Relaxed structures: F-43m ZnSe(110) on R-3m Cs2O(0001)

4 cells of ZnSe(110) on 6 of Cs2O(0001), with [1-10] along [1-210]; the film is strained by +4.1% and −4.4% in the plane and +0.8% along its normal. The learned potential PET-MAD placed the film on the substrate, for up to three pairs of terminations. DFT then relaxed up to 6 Å on each side of the interface, with the rest of the substrate held and the rest of the film rigid, and the same atoms of each slab alone.

The interface (36 Cs, 18 O, 40 Se and 40 Zn atoms), relaxed in r2SCAN+rVV10:
134
Lattice="4.1547 0 0 0 21.5882 0 0 0 50.4" pbc="T T F"
Cs 0.005 0.002 6.508
Cs 2.083 3.6 6.508
Cs 0.005 7.198 6.508
Cs 2.083 10.796 6.508
Cs 0.005 14.394 6.508
Cs 2.083 17.992 6.508
O 4.153 2.414 8.059
O 2.076 6.012 8.059
O 4.153 9.61 8.059
O 2.076 13.208 8.059
O 4.153 16.806 8.059
O 2.076 20.404 8.059
Cs 2.085 1.201 9.526
Cs 0.007 4.799 9.526
Cs 2.085 8.397 9.526
Cs 0.007 11.995 9.526
Cs 2.085 15.593 9.526
Cs 0.007 19.191 9.526
Cs 0 2.399 12.841
Cs 2.077 5.997 12.841
Cs 0 9.595 12.841
Cs 2.077 13.193 12.841
Cs 0 16.791 12.841
Cs 2.077 20.389 12.841
O 2.077 1.199 14.358
O 0 4.797 14.358
O 2.077 8.395 14.358
O 0 11.994 14.358
O 2.077 15.591 14.358
O 0 19.19 14.358
Cs 0 0 15.874
Cs 2.077 3.598 15.874
Cs 0 7.196 15.874
Cs 2.077 10.794 15.874
Cs 0 14.392 15.874
Cs 2.077 17.99 15.874
Cs 4.153 4.834 19.068
Cs 2.08 15.531 19.075
Cs 4.153 19.247 19.119
Cs 2.075 1.121 19.177
Cs 2.064 8.426 19.216
Cs 4.137 11.882 19.24
O 2.077 3.594 20.454
O 0.001 14.324 20.512
O 2.077 18.002 20.5
O 4.144 7.188 20.629
O 4.152 21.561 20.719
O 2.059 10.752 20.798
Cs 0 16.765 21.982
Cs 4.154 2.468 22.078
Cs 2.074 5.951 22.122
Cs 2.074 13.201 22.208
Cs 4.138 9.523 22.326
Cs 2.077 20.328 22.251
Se 4.138 6.503 25.442
Se 4.139 11.898 25.445
Se 4.134 1.038 25.484
Se 4.135 17.334 25.518
Zn 2.06 5.443 26.067
Zn 2.061 10.832 26.06
Zn 2.058 16.255 26.094
Zn 2.057 21.582 26.1
Zn 4.136 2.32 27.565
Zn 4.137 7.719 27.567
Zn 4.137 13.114 27.568
Zn 4.136 18.52 27.639
Se 2.058 3.657 27.655
Se 2.06 9.058 27.661
Se 2.059 14.45 27.66
Se 2.058 19.839 27.722
Se 4.136 0.991 29.645
Se 4.136 6.376 29.638
Se 4.137 11.775 29.64
Zn 2.059 5.043 29.696
Zn 2.059 10.444 29.699
Zn 2.059 15.826 29.699
Se 4.136 17.149 29.669
Zn 2.059 21.259 29.722
Zn 4.137 2.335 31.692
Se 2.059 3.655 31.692
Zn 4.137 7.732 31.692
Se 2.059 9.052 31.692
Zn 4.137 13.129 31.692
Se 2.059 14.449 31.692
Zn 4.137 18.526 31.692
Se 2.059 19.846 31.692
Se 4.137 0.957 33.703
Zn 2.06 5.033 33.703
Se 4.137 6.354 33.703
Zn 2.06 10.43 33.703
Se 4.137 11.751 33.703
Zn 2.06 15.827 33.703
Se 4.137 17.148 33.703
Zn 2.06 21.224 33.703
Zn 4.137 2.335 35.715
Se 2.059 3.655 35.715
Zn 4.137 7.732 35.715
Se 2.059 9.052 35.715
Zn 4.137 13.129 35.715
Se 2.059 14.449 35.715
Zn 4.137 18.526 35.715
Se 2.059 19.846 35.715
Se 4.137 0.957 37.727
Zn 2.06 5.033 37.727
Se 4.137 6.354 37.727
Zn 2.06 10.43 37.727
Se 4.137 11.751 37.727
Zn 2.06 15.827 37.727
Se 4.137 17.148 37.727
Zn 2.06 21.224 37.727
Zn 4.139 2.343 39.719
Zn 4.139 7.74 39.719
Zn 4.139 13.137 39.719
Zn 4.139 18.535 39.719
Se 2.06 3.674 39.759
Se 2.06 9.071 39.759
Se 2.06 14.468 39.759
Se 2.06 19.865 39.759
Se 4.137 0.956 41.738
Se 4.137 6.353 41.738
Se 4.137 11.75 41.738
Se 4.137 17.148 41.738
Zn 2.061 5.019 41.828
Zn 2.061 10.416 41.828
Zn 2.061 15.813 41.828
Zn 2.061 21.21 41.828
Zn 4.135 2.743 43.331
Zn 4.135 8.14 43.331
Zn 4.135 13.538 43.331
Zn 4.135 18.935 43.331
Se 2.059 3.796 43.929
Se 2.059 9.193 43.929
Se 2.059 14.59 43.929
Se 2.059 19.987 43.929

The strained slab of F-43m ZnSe(110) alone (40 Se and 40 Zn atoms), relaxed in r2SCAN+rVV10:
80
Lattice="4.1547 0 0 0 21.5882 0 0 0 32" pbc="T T F"
Se 4.13 1.088 6.779
Se 4.13 6.484 6.779
Se 4.131 11.88 6.778
Se 4.131 17.278 6.78
Zn 2.051 0.042 7.38
Zn 2.051 5.438 7.381
Zn 2.051 10.835 7.38
Zn 2.052 16.233 7.381
Zn 4.135 2.314 8.878
Zn 4.135 7.711 8.878
Zn 4.135 13.108 8.878
Zn 4.135 18.506 8.879
Se 2.056 3.648 8.975
Se 2.056 9.045 8.974
Se 2.056 14.442 8.974
Se 2.056 19.84 8.974
Se 4.135 0.969 10.952
Zn 2.058 5.038 10.99
Se 4.135 6.367 10.952
Zn 2.059 10.435 10.99
Se 4.135 11.764 10.952
Zn 2.059 15.832 10.99
Se 4.135 17.161 10.952
Zn 2.059 21.229 10.99
Zn 4.134 2.328 12.984
Se 2.057 3.648 12.984
Zn 4.134 7.724 12.984
Se 2.057 9.045 12.984
Zn 4.134 13.122 12.984
Se 2.057 14.442 12.984
Zn 4.134 18.519 12.984
Se 2.057 19.839 12.984
Se 4.134 0.949 14.996
Zn 2.057 5.026 14.996
Se 4.134 6.346 14.996
Zn 2.057 10.423 14.996
Se 4.134 11.744 14.996
Zn 2.057 15.82 14.996
Se 4.134 17.141 14.996
Zn 2.057 21.217 14.996
Zn 4.134 2.328 17.007
Se 2.057 3.648 17.007
Zn 4.134 7.724 17.007
Se 2.057 9.045 17.007
Zn 4.134 13.122 17.007
Se 2.057 14.442 17.007
Zn 4.134 18.519 17.007
Se 2.057 19.839 17.007
Se 4.134 0.949 19.019
Zn 2.057 5.026 19.019
Se 4.134 6.346 19.019
Zn 2.057 10.423 19.019
Se 4.134 11.744 19.019
Zn 2.057 15.82 19.019
Se 4.134 17.141 19.019
Zn 2.057 21.217 19.019
Zn 4.136 2.336 21.012
Zn 4.136 7.733 21.012
Zn 4.136 13.13 21.012
Zn 4.136 18.527 21.012
Se 2.057 3.667 21.051
Se 2.057 9.064 21.051
Se 2.057 14.461 21.051
Se 2.057 19.858 21.051
Se 4.134 0.949 23.03
Se 4.134 6.346 23.03
Se 4.134 11.743 23.03
Se 4.134 17.14 23.03
Zn 2.058 5.012 23.121
Zn 2.058 10.409 23.121
Zn 2.058 15.806 23.121
Zn 2.058 21.203 23.121
Zn 4.132 2.736 24.624
Zn 4.132 8.133 24.624
Zn 4.132 13.531 24.624
Zn 4.132 18.927 24.624
Se 2.056 3.789 25.222
Se 2.056 9.186 25.222
Se 2.056 14.583 25.222
Se 2.056 19.98 25.222
